Relaxed surfaces of NaPrTe2 (R-3m)

Miller indices refer to the conventional cell with roughly a = 4.6 Å, c = 22.2 Å. A slab's termination, or an adsorbate's site, needn't be the most stable one. Unless it was free, the lattice is the bulk crystal's, which may come from another functional.

A (10-14) slab (5 Na, 5 Pr and 10 Te atoms), relaxed in r2SCAN+rVV10:
20
Lattice="4.5479 0 0 0 9.1079 0 0 0 28.4749" pbc="T T F"
Te 0 4.632 7.647
Na 2.274 2.341 7.828
Te 0 9.021 7.801
Pr 2.274 6.746 8.006
Na 0 4.561 10.917
Pr 0 0.06 10.994
Te 2.274 2.279 11.043
Te 2.274 6.885 11.074
Te 0 0.038 14.206
Pr 2.274 2.283 14.237
Na 2.274 6.837 14.237
Te 0 4.528 14.268
Te 2.274 2.287 17.432
Te 2.274 6.789 17.401
Pr 0 4.506 17.481
Na 0 0.005 17.558
Pr 2.274 6.928 20.469
Na 2.274 2.225 20.647
Te 0 4.653 20.674
Te 0 9.042 20.828

A (10-17) slab (12 Na, 12 Pr and 24 Te atoms), relaxed in r2SCAN+rVV10:
48
Lattice="9.0957 0 0 -2.2739 11.825 0 0 0 30.4312" pbc="T T F"
Na 6.82 11.387 8.036
Te 0.005 9.448 8.427
Te 4.544 9.445 8.429
Pr 2.27 7.373 9.254
Pr 6.825 7.364 9.295
Te 0.009 5.222 9.487
Te 4.539 5.241 9.493
Na 2.304 3.209 10.336
Na 6.791 3.212 10.333
Te -0.001 0.907 10.823
Te 4.548 0.896 10.86
Pr 0.025 10.563 11.414
Pr 4.523 10.56 11.413
Te 2.272 8.377 12.155
Te 6.823 8.402 12.177
Na -0.007 6.091 12.675
Na 4.555 6.095 12.675
Te 2.271 3.927 13.421
Te 6.825 3.924 13.412
Pr 4.551 1.734 13.945
Pr -0.003 1.743 13.958
Te -0.006 11.4 14.519
Te 4.554 11.398 14.522
Na 2.271 9.182 15.21
Na 6.825 9.183 15.221
Te 0.006 6.965 15.912
Te 4.542 6.967 15.909
Pr 2.277 4.797 16.473
Pr 6.819 4.806 16.486
Te 0.003 2.614 17.01
Te 4.545 2.617 17.019
Na 2.281 0.45 17.756
Na 6.815 0.446 17.757
Te 2.273 9.963 18.254
Te 6.823 9.988 18.276
Pr -0.025 7.802 19.017
Pr 4.573 7.805 19.018
Te 2.275 5.634 19.608
Te 6.822 5.645 19.571
Na -0.03 3.332 20.095
Na 4.579 3.329 20.098
Te 2.265 1.318 20.945
Te 6.83 1.3 20.939
Pr 2.27 11.001 21.136
Pr 6.825 10.992 21.178
Te -0.005 8.917 22.004
Te 4.552 8.921 22.002
Na 2.275 6.979 22.396

A (0001) slab (4 Na, 4 Pr and 8 Te atoms), relaxed in r2SCAN+rVV10:
16
Lattice="4.5479 0 0 0 7.8771 0 0 0 30.443" pbc="T T F"
Na 0 0.037 8.294
Te 0 2.666 9.68
Te 2.274 6.531 9.652
Pr 2.274 1.342 11.49
Pr 0 5.229 11.51
Te 2.274 3.951 13.333
Te 0 7.868 13.312
Na 0 2.599 15.229
Na 2.274 6.591 15.214
Te 2.274 1.322 17.131
Te 0 5.239 17.11
Pr 2.274 3.961 18.933
Pr 0 7.848 18.953
Te 0 2.659 20.791
Te 2.274 6.524 20.763
Na 2.274 1.276 22.149

A (1 0 -1 10) slab (7 Na, 7 Pr and 14 Te atoms), relaxed in r2SCAN+rVV10:
28
Lattice="4.5479 0 0 0 15.0909 0 0 0 29.0901" pbc="T T F"
Te 0 2.517 7.834
Pr 2.274 0.637 8.951
Na 0 8.036 9.03
Te 0 13.613 9.549
Te 2.274 6.165 9.62
Pr 0 4.066 10.501
Na 2.274 11.871 10.767
Te 0 9.63 11.625
Te 2.274 2.122 11.669
Na 0 15.048 12.527
Pr 2.274 7.501 12.557
Te 0 5.493 13.462
Te 2.274 13.032 13.684
Na 2.274 3.426 14.545
Pr 0 10.972 14.545
Te 2.274 8.912 15.406
Te 0 1.36 15.628
Pr 2.274 14.443 16.533
Na 0 6.896 16.563
Te 2.274 4.73 17.421
Te 0 12.314 17.465
Na 2.274 10.072 18.323
Pr 0 2.787 18.589
Te 2.274 0.688 19.47
Te 0 8.331 19.541
Pr 2.274 6.216 20.139
Na 0 13.907 20.06
Te 0 4.336 21.256

A (0001) slab (6 Na, 6 Pr and 12 Te atoms), relaxed in r2SCAN+rVV10 with the first 10 atoms held:
24
Lattice="4.5479 0 0 0 7.8771 0 0 0 37.8845" pbc="T T F"
Na 0 2.626 15.221
Na 2.274 6.564 15.221
Te 2.274 1.313 17.119
Te 0 5.251 17.119
Pr 0 0 18.942
Pr 2.274 3.939 18.942
Te 0 2.626 20.765
Te 2.274 6.564 20.765
Na 2.274 1.313 22.663
Na 0 5.251 22.663
Na 0 0.037 8.294
Te 0 2.666 9.68
Te 2.274 6.531 9.652
Pr 2.274 1.342 11.49
Pr 0 5.229 11.51
Te 2.274 3.951 13.333
Te 0 7.868 13.312
Te 0 0.009 24.573
Te 2.274 3.926 24.551
Pr 0 2.648 26.375
Pr 2.274 6.535 26.394
Te 2.274 1.346 28.232
Te 0 5.211 28.204
Na 0 7.841 29.59

A (10-14) slab (7 Na, 7 Pr and 14 Te atoms), relaxed in r2SCAN+rVV10 with the first 4 atoms held:
28
Lattice="4.5479 0 0 0 9.1079 0 0 0 34.9108" pbc="T T F"
Te 2.274 2.307 17.434
Na 0 0 17.455
Pr 0 4.554 17.455
Te 2.274 6.8 17.477
Te 0 4.636 7.652
Na 2.274 2.347 7.827
Te 0 9.023 7.799
Pr 2.274 6.751 8.016
Na 0 4.567 10.914
Pr 0 0.066 10.989
Te 2.274 2.284 11.044
Te 2.274 6.892 11.085
Te 0 0.044 14.2
Pr 2.274 2.291 14.243
Te 0 4.534 14.255
Na 2.274 6.844 14.283
Na 2.274 2.264 20.628
Te 0 4.574 20.656
Pr 2.274 6.817 20.668
Te 0 9.064 20.711
Te 2.274 2.216 23.826
Te 2.274 6.824 23.867
Pr 0 9.042 23.922
Na 0 4.541 23.997
Pr 2.274 2.357 26.895
Te 0 0.085 27.111
Na 2.274 6.761 27.084
Te 0 4.472 27.259
